Relaxed crystal structures

BaPtSi2 (Pmmn), relaxed in r2SCAN:
{"group": "Pmmn", "origin": 2, "cell": {"a": 4.124, "b": 6.756, "c": 6.476}, "sites": [["Ba", "2a", 0.25, 0.25, 0.1151], ["Pt", "2b", 0.25, 0.75, 0.4166], ["Si", "4e", 0.25, 0.0499, 0.6333]]}

BaPtSi2 (Pmmn), relaxed in revTPSS:
{"group": "Pmmn", "origin": 2, "cell": {"a": 4.12, "b": 6.731, "c": 6.373}, "sites": [["Ba", "2a", 0.25, 0.25, 0.1179], ["Pt", "2b", 0.25, 0.75, 0.4127], ["Si", "4e", 0.25, 0.0485, 0.6355]]}
